Relaxed structures: amorphous Sb40As15Se33Te12

A learned potential made each cell by melting and quenching, and DFT then relaxed it at 0 K.

A cell of the glass, with its volume free (As15Sb39Se32Te12), relaxed in r2SCAN+rVV10:
98
Lattice="14.4209 0 0 0 14.4209 0 0 0 14.4209" pbc="T T T"
Se 9.103 0.986 0.083
Sb 13.902 8.479 0.416
Sb 14.205 0.866 0.559
As 0.926 3.294 0.554
Sb 4.322 14.089 0.728
As 6.309 8.547 0.771
Sb 10.678 3.46 0.966
Se 12.352 5.65 0.963
Sb 6.202 4.418 1.094
Se 1.683 7.239 1.598
Se 3.755 11.117 1.606
As 2.963 3.163 1.963
As 6.954 6.757 2.267
Te 6.699 13.732 2.306
Sb 10.604 9.489 2.414
Se 12.113 2.172 2.682
Sb 6.019 10.564 2.745
Se 0.891 14.419 2.755
As 3.107 0.894 2.86
Se 13.179 9.263 2.881
Te 10.201 12.193 3.242
Sb 2.122 9.774 3.305
Se 8.242 3.062 3.481
Se 10.044 5.882 3.547
Sb 0.288 6.116 3.481
Sb 4.596 6.446 3.509
Sb 6.315 1.465 4.049
As 2.127 4.183 4.075
As 4.459 8.97 4.313
Sb 12.857 12.423 4.347
Sb 10.203 1.349 4.558
Se 8.469 9.074 4.848
Sb 11.971 4.832 5.017
Sb 0.405 2.413 5.19
Se 1.71 11.726 5.185
Se 6.234 5.921 5.455
Te 1.338 7.678 5.736
Se 5.649 11.871 5.698
Sb 9.215 6.792 5.895
Se 12.314 14.346 6.013
As 12.277 10.439 6.068
Te 7.739 0.303 6.219
Sb 5.144 3.755 6.301
As 10.278 3.277 6.436
Se 11.774 7.013 6.379
As 2.5 1.378 6.608
Sb 3.945 10.123 6.83
Sb 7.823 10.798 6.839
Sb 0.378 10.149 6.915
Se 0.05 4.191 7.098
Sb 0.936 13.929 7.821
Se 3.752 5.161 7.939
Sb 5.141 14.013 7.872
Sb 7.362 2.89 8.043
Sb 11.213 11.969 8.039
As 11.866 2.339 8.135
Te 6.19 8.946 8.209
Sb 2.122 3.205 8.576
Se 13.562 8.006 8.928
Te 2.998 12.439 9.109
Te 10.101 9.532 9.223
Se 7.09 12.878 9.222
Te 12.002 4.638 9.443
Se 10.089 1.387 9.51
Se 3.108 8.435 9.518
Te 5.165 1.884 9.64
Se 7.864 5.164 9.618
Sb 1.272 6.688 9.718
As 13.299 11.906 9.781
Se 0.212 0.901 9.94
Sb 12.499 9.553 10.757
Sb 9.845 3.66 10.936
Sb 6.359 10.912 10.866
Sb 2.355 0.874 11.49
Sb 1.642 9.865 11.471
Sb 5.98 5.08 11.598
Sb 12.177 13.525 11.646
As 6.008 7.75 11.688
Se 9.721 12.704 11.701
Se 10.708 6.521 11.941
Se 3.964 10.892 12.244
Se 1.24 7.344 12.259
Te 1.614 3.437 12.472
Sb 7.314 0.681 12.587
Sb 12.888 5.24 12.87
Se 11.904 2.819 13.094
As 7.787 8.594 13.177
Te 6.576 12.415 13.329
As 7.837 4.401 13.398
Se 1.519 13.906 13.468
Sb 4.155 7.996 13.649
Se 5.162 1.774 13.729
Te 11.156 9.933 14.015
Sb 9.219 6.556 14.08
Se 0.835 10.555 14.078
Se 4.168 5.405 14.169
Sb 12.626 12.372 14.317
Sb 9.72 12.803 14.368

A cell of the glass, with its volume free (As15Sb41Se34Te12), relaxed in r2SCAN+rVV10:
102
Lattice="14.5448 0 0 0 14.5448 0 0 0 14.5448" pbc="T T T"
As 13.757 13.424 0.078
Sb 5.706 8.658 0.708
Te 10.723 2.517 0.762
As 14.493 2.659 0.806
Sb 2.263 13.049 0.83
Sb 9.164 5.708 0.984
Sb 14.075 8.208 0.954
Se 9.757 13.21 1.108
As 8.647 8.292 1.595
Se 1.468 10.632 1.581
Te 5.979 3.373 1.723
Se 12.301 6.293 1.741
Se 12.193 10.258 1.949
As 1.846 3.677 2.015
Sb 13.19 0.591 2.066
Se 4.399 12.102 2.121
Sb 8.204 11.447 2.249
Sb 6.347 13.789 2.198
Sb 3.728 1.708 2.401
Te 3.426 6.589 2.647
Te 1.17 14.28 3.208
Sb 9.556 2.464 3.43
Se 8.719 5.041 3.498
Sb 14.237 11.173 3.459
Sb 10.097 8.565 3.989
Se 14.322 8.627 4.095
Sb 2.423 8.848 4.219
Sb 6.494 7.659 4.25
Se 5.566 10.075 4.373
Sb 1.082 3.005 4.525
Te 12.095 3.065 4.477
Se 9.502 11.017 4.538
Se 10.267 14.15 4.614
Se 6.211 14.504 4.772
Se 3.593 2.456 4.946
As 4.569 5.905 4.924
Se 0.618 5.45 5.428
As 4.156 13.225 5.414
Sb 11.666 5.583 5.741
Se 1.964 11.247 5.832
Sb 6.713 3.749 6.122
As 8.345 8.2 6.076
Sb 12.156 14.484 6.24
Sb 2.597 6.916 6.455
Se 12.856 11.804 6.55
Se 8.904 2.403 6.665
Sb 8.85 5.672 6.69
Sb 4.873 10.996 6.782
Sb 8.305 14.34 6.876
Se 1.039 0.193 6.989
Sb 3.637 0.286 7.541
Sb 14.089 8.376 7.501
Se 11.401 8.397 7.56
Sb 0.721 12.206 7.908
Se 12.166 4.558 8.038
Sb 10.74 10.99 8.087
Se 7.143 11.643 8.087
Se 5.576 6.522 8.223
Sb 3.03 4.146 8.486
As 5.802 4.133 8.714
Sb 14.395 5.704 8.681
Te 10.695 14.138 8.686
Se 6.648 0.799 8.904
Sb 14.008 1.688 9.151
As 3.509 12.743 9.243
Te 8.856 5.417 9.457
Se 0.458 9.653 9.501
Se 4.007 9.163 9.741
As 2.014 2.058 10.009
Sb 6.156 13.07 10.05
Sb 10.429 7.79 10.444
Sb 9.671 2.181 10.503
As 4.933 7.113 10.462
Se 2.882 5.71 10.574
Sb 14.004 13.71 10.632
Te 11.641 10.689 10.703
Se 7.993 8.834 10.753
Se 13.307 6.479 10.923
Te 12.355 3.083 11.183
Sb 2.278 13.863 11.362
Sb 0.621 8.039 11.804
Sb 4.242 10.505 12.043
Sb 4.584 2.901 12.089
Te 9.667 14.346 12.097
As 1.822 3.221 12.162
Se 8.177 3.369 12.372
Sb 8.858 10.55 12.457
Se 1.834 11.453 12.471
As 13.287 0.595 12.824
Se 10.375 6.837 13.031
Se 13.303 9.254 13.203
Te 5.102 0.415 13.286
Se 3.607 8.488 13.522
As 1.058 1.31 13.574
Te 6.73 6.386 13.771
Sb 8.218 1.331 14.008
Se 6.686 10.797 14.018
Se 0.836 6.135 14.13
Sb 13.055 4.851 14.234
As 10.256 8.894 14.246
Sb 4.467 4.733 14.373
Sb 11.641 11.84 14.434

A cell of the glass, with its volume free (As15Sb39Se32Te12), relaxed in r2SCAN+rVV10:
98
Lattice="14.4473 0 0 0 14.4473 0 0 0 14.4473" pbc="T T T"
As 6.182 13.713 0.021
Sb 3.399 2.591 0.127
Sb 7.059 4.672 0.26
Se 8.974 10.736 0.69
Sb 8.054 1.042 0.786
Sb 2.658 10.781 0.852
Se 2.075 0.496 0.957
Sb 12.489 1.242 1.014
Se 5.651 2.51 1.53
As 0.869 7.288 1.519
Se 14.357 11.338 1.537
Sb 7.267 8.959 1.623
Se 10.924 3.153 1.836
Te 0.158 3.53 2.141
Sb 13.267 8.934 2.102
As 2.752 3.941 2.439
Sb 4.097 0.174 2.681
Se 5.996 6.249 3.002
Te 9.566 7.995 3.034
Sb 7.91 12.776 3.013
Te 2.217 8.82 3.152
Sb 8.406 5.412 3.398
Se 12.113 0.345 3.842
Se 12.09 5.852 3.832
As 6.516 10.554 3.762
Sb 9.973 1.777 3.865
Se 2.888 12.633 3.94
As 3.1 2.252 4.215
Sb 0.373 1.377 4.365
Sb 0.174 5.389 4.388
Se 6.484 0.016 4.489
Sb 4.652 8.093 4.91
Se 11.313 11.228 4.939
Sb 5.054 3.896 5.267
Sb 9.623 13.152 5.381
Sb 8.385 9.597 5.484
Sb 4.934 12.468 5.602
Sb 11.648 7.504 5.834
As 13.913 3.31 5.99
Se 8.553 5.143 5.986
Te 14.44 8.223 6.035
Te 3.267 5.889 6.116
Sb 10.535 3.473 6.32
Se 0.402 14.111 6.637
Se 6.762 7.883 6.689
Te 3.197 10.03 6.674
Se 7.855 11.945 7.014
Sb 12.921 11.457 7.062
Se 4.292 0.021 7.287
As 1.433 3.141 7.499
Se 5.689 3.473 7.765
Se 11.982 5.815 7.791
As 11.455 13.412 8.168
Se 11.716 9.48 8.38
Sb 2.558 12.877 8.407
Sb 5.541 9.785 8.488
Se 9.645 2.435 8.574
Sb 7.48 0.869 8.716
Sb 14.399 1.217 8.666
Sb 13.69 7.743 8.758
As 0.874 4.988 9.035
Sb 9.091 7.531 9.151
Sb 9.627 11.712 9.216
Sb 3.835 2.372 9.311
Te 0.593 10.538 9.725
Te 4.11 7.692 9.796
Se 7.637 5.587 10.144
Se 4.51 11.957 10.116
Se 1.75 0.142 10.267
As 13.398 4.251 10.432
Se 7.783 9.42 10.406
As 2.804 4.7 10.588
Sb 12.531 13.321 10.632
As 8.391 13.622 10.667
Sb 6.297 2.406 10.909
Se 10.974 7.544 11.024
Sb 2.968 10.183 11.322
Sb 10.412 0.743 11.44
Se 11.207 11.31 11.66
Sb 6.378 7.244 11.814
As 14.161 6.106 11.932
As 0.078 2.62 11.96
Sb 10.213 5.407 12.242
Sb 13.421 9.716 12.188
Te 4.962 0.39 12.456
As 1.513 4.512 12.724
Se 2.16 12.344 13.023
Se 12.484 2.869 13.234
Se 5.058 5.209 13.191
Sb 7.443 11.693 13.188
Se 8.369 2.759 13.285
Sb 14.055 12.253 13.497
Se 8.575 6.784 13.747
Te 1.685 8.485 13.725
Te 5.225 9.967 13.711
Sb 12.511 5.791 14.044
Te 10.42 13.992 14.092
Se 11.924 8.552 14.367

A cell of the glass, with its volume free (As15Sb41Se34Te12), relaxed in r2SCAN+rVV10:
102
Lattice="14.6855 0 0 0 14.6855 0 0 0 14.6855" pbc="T T T"
Se 10.677 10.355 0.298
Se 1.015 2.854 0.401
Se 13.221 13.707 0.478
Sb 6.549 6.555 0.615
Sb 6.216 0.73 1.205
Se 4.718 4.038 1.436
Te 1.549 6.791 1.448
As 13.978 9.866 1.567
Sb 0.748 14.293 1.847
Se 6.752 12.963 1.883
As 9.194 12.909 2.092
Sb 9.896 0.84 2.185
Sb 13.78 4.541 2.185
Se 5.163 8.765 2.178
Se 8.515 5.791 2.475
Se 3.813 0.396 2.551
Sb 1.698 10.609 2.642
Sb 12.527 11.876 2.615
Sb 2.97 2.851 3.036
Sb 8.552 9.715 3.074
Sb 13.165 1.787 3.24
As 7.601 1.709 3.301
Se 11.926 6.019 3.443
Sb 3.564 7.191 3.504
Sb 0.281 12.56 4.162
Sb 13.786 7.625 4.339
Sb 6.697 4.227 4.461
Te 11.025 10.049 4.504
Sb 8.803 7.251 4.569
Se 2.105 9.027 4.705
Se 3.97 12.159 4.726
Se 0.577 1.745 4.823
As 7.35 0.03 5.065
Se 11.44 2.132 5.124
Se 0.676 5.648 5.081
Se 7.455 10.902 5.131
Sb 9.471 12.508 5.278
Sb 4.661 14.572 5.45
Se 6.291 6.976 5.482
Te 4.244 3.353 5.574
Sb 12.435 4.171 6.45
Se 8.345 3.838 6.467
Se 12.866 7.967 6.807
As 14.444 2.395 7.019
Te 12.746 12.409 6.993
Sb 4.249 11.314 7.145
Sb 14.521 10.109 7.151
Sb 7.505 1.534 7.351
As 1.63 14.228 7.497
Sb 0.342 6.041 7.661
Se 1.609 3.636 7.853
Se 2.178 7.897 7.872
As 5.472 13.597 7.892
As 9.983 0.486 8.038
Sb 6.437 7.655 8.113
Te 8.823 12.767 8.14
Se 1.998 11.979 8.303
Se 11.469 3.274 8.737
Te 9.015 6.974 8.705
Sb 3.673 0.678 8.755
Sb 11.226 11.32 9.138
Sb 14.35 0.141 9.312
Te 5.006 5.527 9.36
Te 14.053 10.172 9.957
Sb 3.194 7.497 10.317
Te 7.96 3.229 10.393
As 13.065 7.79 10.393
As 0.724 2.258 10.587
Sb 9.919 0.521 10.781
Sb 13.097 3.671 10.765
Se 11.627 13.093 10.979
Se 1.456 5.722 11.096
Se 3.824 11.183 11.077
Sb 3.465 13.828 11.201
Se 8.303 10.78 11.279
Se 0.731 13.327 11.273
Te 6.502 14.25 11.335
As 10.941 8.479 11.448
Sb 8.181 5.87 11.493
Te 3.931 2.909 11.927
Sb 6.496 8.938 11.934
As 10.781 6.062 11.964
Se 11.612 2.04 12.119
Sb 14.543 7.18 12.645
Se 1.324 9.298 12.656
Sb 6.663 2.362 12.76
Sb 0.471 0.901 12.923
As 4.942 10.757 13.133
Se 4.445 6.991 13.221
Sb 7.51 12.306 13.2
As 3.131 0.787 13.329
As 12.06 8.908 13.644
Se 7.908 4.593 13.955
Sb 14.299 11.35 14
Se 7.92 8.483 14.099
Sb 10.211 13.051 14.215
Sb 2.787 4.697 14.375
Se 8.963 0.989 14.477
Se 12.538 4.628 14.59
Sb 10.794 6.591 14.589
Sb 3.323 8.912 14.608
Te 2.155 12.607 14.662

A cell of the glass, with its volume free (As15Sb39Se32Te12), relaxed in r2SCAN+rVV10:
98
Lattice="14.4219 0 0 0 14.4219 0 0 0 14.4219" pbc="T T T"
As 5.007 12.681 0.034
Se 2.694 7.4 0.108
Sb 7.202 1.767 0.436
Sb 10.973 0.438 0.572
As 8.801 7.901 0.734
Se 1.798 0.04 0.862
Sb 2.628 4.909 1.038
Se 13.535 8.797 1.341
Se 8.57 14.231 1.47
As 10.818 3.137 1.58
As 8.429 3.792 1.783
Sb 13.984 11.309 1.96
Sb 5.397 9.134 2.135
Se 0.371 5.349 2.275
Te 5.194 1.8 2.436
Sb 3.6 13.756 2.589
Sb 1.1 7.831 2.724
Sb 9.213 10.234 2.713
Se 4.116 5.972 2.925
As 6.793 11.332 2.856
Se 10.937 6.387 3.035
Sb 7.296 7.023 2.984
Se 13.201 0.014 3.101
Se 1.864 11.13 3.121
Sb 0.466 1.986 3.28
Sb 11.564 4.054 4.118
Se 9.951 1.92 4.374
Te 10.478 12.215 4.412
Se 2.518 0.963 4.491
Se 8.556 8.672 4.71
Sb 7.07 0.224 4.818
Sb 4.591 4.365 4.973
Te 12.59 10.11 5.008
Se 3.488 8.832 5.165
Sb 12.037 0.603 5.41
Te 14.179 7.507 5.401
Sb 11.261 7.581 5.372
Sb 6.466 10.847 5.506
Se 4.958 13.081 5.487
As 13.847 2.674 5.728
Se 6.453 5.913 5.705
Sb 2.387 11.043 5.909
Se 10.345 4.884 6.526
Se 2.688 5.324 6.522
Sb 8.567 12.634 6.501
Se 0.171 13.301 6.512
Se 6.09 1.698 6.775
Sb 1.18 1.227 7.191
Sb 4.044 7.385 7.31
Sb 0.286 9.688 7.771
Se 10.516 9.011 8.145
Te 10.364 1.193 8.263
Se 3.918 11.185 8.286
Sb 5.969 13.981 8.329
Sb 11.755 3.816 8.428
Sb 8.118 3.129 8.615
Se 6.957 9.088 8.593
Sb 8.502 6.963 8.744
Se 11.911 12.209 8.853
Sb 0.106 12.423 8.945
As 3.342 13.433 8.858
As 2.067 8.205 9.106
As 0.888 6.023 9.175
Se 14.106 1.501 9.371
Te 6.052 5.44 9.4
Se 3.254 2.714 9.549
Sb 8.787 10.702 9.48
Sb 12.517 9.304 9.785
Se 9.864 4.382 10.24
Te 12.895 6.476 10.213
Te 7.033 1.264 10.527
Sb 10.738 13.814 10.753
Te 6.334 11.56 11.131
Sb 1.607 1.775 11.3
As 2.158 5.837 11.297
As 2.805 13.059 11.303
Sb 5.04 3.253 11.438
As 8.676 7.241 11.438
Sb 3.409 10.42 11.503
Sb 5.975 7.345 11.741
Se 9.508 9.448 11.75
Se 0.706 9.822 12.047
Sb 13.351 13.663 12.026
Sb 12.01 2.974 12.115
As 4.865 13.977 12.309
Se 0.912 4.106 12.443
Se 9.901 1.558 12.8
Sb 0.555 7.369 12.921
Se 3.913 1.691 13.252
Te 11.432 12.106 13.364
Se 13.555 1.367 13.6
Sb 7.388 11.502 13.744
Te 5.789 5.393 13.825
Sb 8.678 5.369 14.031
Sb 1.129 12.211 14.055
Te 11.868 4.851 14.228
As 6.72 8.911 14.213
As 3.448 10.822 14.174

A cell of the glass, with its volume free (As15Sb41Se34Te12), relaxed in r2SCAN+rVV10:
102
Lattice="14.6234 0 0 0 14.6234 0 0 0 14.6234" pbc="T T T"
As 10.556 14.443 0.04
Sb 14.129 4.58 0.192
As 12.911 0.481 0.493
Sb 3.642 3.39 0.469
Se 12.463 6.888 0.722
Sb 14.57 8.235 1.313
Te 10.587 12.143 1.285
Sb 3.894 7.088 1.615
Sb 13.933 12.92 1.737
Sb 6.709 0.167 1.841
Se 6.002 5.457 1.859
Se 2.46 10.399 2.026
Te 6.362 11.988 2.08
Se 9.621 4.922 2.212
Se 2.507 4.947 2.333
Sb 3.284 12.888 2.337
As 13.35 3.339 2.509
Sb 8.085 7.01 2.534
Sb 1.199 2.177 2.819
Se 4.566 1.149 3.008
Se 9.977 1.015 3.131
Se 13.496 9.411 3.445
Se 1.024 14.18 3.476
As 10.078 13.225 3.692
Se 14.097 5.316 3.753
As 4.398 8.38 3.943
Sb 11.779 6.722 4.202
Sb 1.125 10.536 4.392
Se 9.818 9.145 4.461
Te 12.499 13.236 4.645
Sb 10.042 4.437 4.808
Sb 11.519 1.809 5.062
As 7.603 6.377 5.096
As 2.235 8.156 5.065
Sb 6.339 11.57 5.069
Se 7.14 2.954 5.214
Sb 4.948 6.121 5.243
Te 3.639 12.34 5.296
Sb 4.619 2.189 5.406
As 7.225 14.093 5.425
Se 1.052 2.185 5.459
Sb 0.972 4.72 6.042
Sb 11.981 10.029 6.109
Sb 8.049 8.683 6.35
Se 12.537 7.465 6.58
As 5.266 0.026 6.881
As 9.097 13.493 6.93
As 9.673 1.271 7.09
Sb 0.036 13.533 7.22
As 3.083 8.811 7.329
Sb 6.919 4.157 7.507
Te 0.101 10.723 7.469
Se 5.032 7.395 7.552
Se 13.629 4.306 7.697
Te 9.627 4.481 8.092
Se 6.315 11.24 8.05
Te 3.137 3.918 8.223
Se 10.522 10.346 8.315
Se 1.31 7.571 8.421
Se 2.368 14.384 8.394
Sb 9.92 7.764 8.457
Sb 6.653 1.364 8.732
Sb 11.575 1.595 8.956
Sb 3.839 11.364 9.1
Sb 0.66 2.916 9.211
Sb 7.733 13.197 9.246
Te 12.673 13.628 9.165
Se 13.033 7.989 9.863
Sb 2.63 6.236 10.245
Sb 13.08 10.469 10.503
Se 6.98 5.698 10.745
Sb 7.921 8.199 10.683
Sb 4.766 2.254 10.756
Te 4.505 9.207 10.839
Sb 2.717 0.084 10.948
Te 9.787 0.525 10.967
Sb 8.826 3.705 10.96
Se 0.933 11.424 11.032
Se 4.768 13.049 10.991
Se 0.744 4.68 11.106
Se 11.007 4.882 11.742
Se 13.331 2.059 11.763
Sb 13.211 7.185 12.377
Se 7.75 11.331 12.503
As 10.968 13.309 12.489
Sb 6.654 0.906 12.571
Sb 13.59 14.232 12.629
Se 9.443 7.79 12.745
Te 1.361 7.601 12.801
As 12.298 9.647 12.993
Sb 5.16 10.89 13.011
Se 4.127 5.224 13.217
Sb 1.731 10.668 13.349
Se 7.724 3.098 13.648
Sb 11.832 3.164 13.594
Sb 6.635 5.622 13.641
Se 1.44 2.466 14.214
Sb 8.408 9.588 14.342
Se 5.025 0.146 14.418
Se 5.949 8.644 14.377
Te 1.596 13.446 14.409
As 13.97 10.448 14.507
